Relaxed structures from a DFT study of interstitial F next to interstitial F in InGaZnO4 (P2/m); Ga and Zn ordered in rows

They can include metastable forms, forms that only their symmetry keeps from distorting, and reference structures, such as a clean host or a free molecule. Many lattices were held, and may come from another functional. Learned potentials proposed many of the starting structures, and made any amorphous part.

A supercell with the defect (2 F, 24 Ga, 24 In, 96 O and 24 Zn atoms, charge -1, net moment 1 μB), relaxed in HSE06:
170
Lattice="-6.6269 -7.6318 8.5523 -6.6422 7.5823 -8.6074 -3.3892 -9.5682 -8.6349" pbc="T T T"
O -9.95 -1.93 -14.905
Ga -8.349 -2.895 -14.694
O -13.348 -5.804 -12.85
O -8.348 -2.916 -12.751
O -10.014 -0.062 -12.765
O -9.98 -5.798 -12.666
O -6.729 -5.767 -12.738
O -11.646 -2.926 -12.68
O -8.326 2.8 -12.66
In -11.677 -4.865 -11.739
In -9.997 -1.993 -11.664
In -8.358 -4.844 -11.641
In -6.695 -1.957 -11.596
In -8.337 0.891 -11.648
O -11.713 -6.788 -10.719
O -10.022 -3.947 -10.568
O -6.715 -3.886 -10.633
O -8.378 -1.019 -10.625
O -8.363 -6.776 -10.548
Zn -13.332 -4.04 -8.752
Zn -11.675 -6.823 -8.74
Zn -5.044 -6.718 -8.692
Zn -6.69 -3.859 -8.655
Zn -9.723 2.006 -8.729
Ga -8.356 -6.803 -8.615
Ga -10.013 -4.037 -8.637
Ga -11.658 -1.239 -8.605
Zn -8.427 -0.976 -8.635
Ga -5.019 -0.998 -8.571
Ga -6.582 1.91 -8.618
Ga -8.232 4.786 -8.642
O -13.417 -7.734 -8.465
O -6.738 -7.741 -8.42
O -8.382 -4.931 -8.403
O -10.039 -2.234 -8.378
F -10.398 0.156 -8.396
O -6.662 3.783 -8.392
O -9.967 -7.703 -8.318
O -11.625 -4.913 -8.302
O -4.975 -4.787 -8.29
O -6.637 -1.914 -8.292
O -8.103 0.987 -8.271
O -13.392 -9.618 -6.471
O -6.742 -9.622 -6.459
O -15.03 -6.795 -6.468
O -11.723 -1.034 -6.508
O -5.046 -1.003 -6.451
O -9.961 -9.59 -6.361
O -8.38 -6.808 -6.45
O -10.044 -3.986 -6.404
O -3.4 -3.872 -6.433
O -6.613 -3.826 -6.351
O -8.272 -0.955 -6.372
O -6.646 1.881 -6.37
O -8.293 4.727 -6.353
O -11.604 -6.769 -6.334
O -4.968 -6.684 -6.333
O -13.246 -3.925 -6.272
O -9.866 1.916 -6.334
O -4.927 4.813 -6.261
Ga -8.342 -10.553 -6.174
Ga -11.642 -4.887 -6.152
Zn -9.998 -2.001 -6.16
Ga -6.657 -1.93 -6.177
Ga -8.256 0.943 -6.181
Zn -11.696 -10.53 -6.054
Zn -5.02 -10.504 -6.054
Zn -13.334 -7.704 -6.062
Ga -9.985 -7.714 -6.144
Ga -3.358 -7.643 -6.094
Zn -8.32 -4.858 -6.086
Ga -4.998 -4.798 -6.133
Zn -3.333 -1.925 -6.074
Zn -6.668 -7.693 -6.039
Zn -4.979 0.931 -6.019
Zn -6.614 3.799 -6.013
O -13.302 -1.967 -4.264
O -8.347 -10.535 -4.223
O -9.985 -7.695 -4.203
O -11.646 -4.862 -4.214
O -5.009 -4.807 -4.196
O -9.969 -1.932 -4.167
O -6.655 -1.939 -4.227
O -8.295 0.906 -4.22
O -10.008 -13.381 -4.141
O -11.652 -10.506 -4.066
O -13.3 -7.686 -4.075
O -6.637 -7.654 -4.05
O -8.298 -4.809 -4.112
O -3.324 -1.919 -4.077
O -11.604 0.922 -4.133
O -4.958 0.906 -4.032
In -13.29 -3.87 -3.162
In -9.987 -3.856 -3.176
In -11.631 -1 -3.158
In -11.672 -12.446 -3.116
In -8.358 -12.448 -3.142
In -9.993 -9.587 -3.07
In -6.679 -9.585 -3.068
In -11.641 -6.736 -3.097
In -8.324 -6.713 -3.077
In -6.67 -3.827 -3.114
In -3.348 -3.827 -3.078
In -8.325 -0.983 -3.144
In -9.959 1.859 -3.127
In -6.638 1.851 -3.068
In -5.018 -6.702 -3.012
In -4.992 -0.995 -3.043
In -3.32 1.875 -3.046
O -11.687 -14.374 -2.125
O -6.71 -11.529 -2.114
O -8.356 -8.641 -2.077
O -10.003 -5.751 -2.12
O -3.355 -5.728 -2.071
O -11.648 -2.906 -2.148
O -5.025 -2.909 -2.06
O -6.686 -0.072 -2.071
O -8.362 -14.353 -2.014
O -9.994 -11.502 -1.984
O -4.982 -8.686 -1.964
O -11.643 -8.619 -1.958
O -13.271 -5.742 -1.998
O -6.709 -5.665 -1.986
O -8.37 -2.862 -2.03
O -1.639 -2.848 -1.965
O -9.98 -0.041 -2.002
O -3.311 -0.041 -1.929
O -6.307 -7.443 -0.272
Zn -10.057 -5.671 -0.151
Zn -11.629 -2.842 -0.167
Ga -8.384 -14.363 -0.074
Zn -8.237 -8.567 -0.086
Zn -5.011 -2.98 -0.056
Ga -8.433 -2.815 -0.1
Zn -6.634 -0.072 -0.086
Ga -9.999 -0.024 -0.057
Ga -10.007 -11.482 -0.042
Ga -6.84 -5.631 -0.015
Ga -3.33 -0.051 0.012
O -8.425 -12.505 0.164
O -10.025 -9.604 0.156
O -11.666 -6.737 0.167
F -5.011 -5.234 0.22
O -6.9 -3.735 0.203
O -8.403 -0.973 0.173
O -1.675 -0.947 0.223
O -9.97 -15.265 0.253
O -9.974 -3.764 0.288
O -3.146 -3.653 0.33
O -4.927 -0.976 0.305
O -11.581 -0.939 0.269
O -6.651 -9.778 0.361
O -8.465 -6.584 0.367
O -6.698 -5.784 2.113
O -8.249 -8.563 2.204
O -9.938 -5.657 2.345
O -8.393 -2.873 2.25
O -4.918 -2.862 2.251
Ga -6.657 -9.6 2.399
Ga -8.328 -6.667 2.414
Ga -3.263 -3.786 2.43
Zn -8.334 -12.445 2.513
Zn -4.953 -6.664 2.492
Ga -9.964 -3.796 2.504
Zn -6.677 -3.821 2.483
O -8.306 -6.698 4.369
In -8.298 -8.596 5.462
In -6.637 -5.732 5.476
O -6.65 -7.647 6.473
Zn -6.618 -7.599 8.455
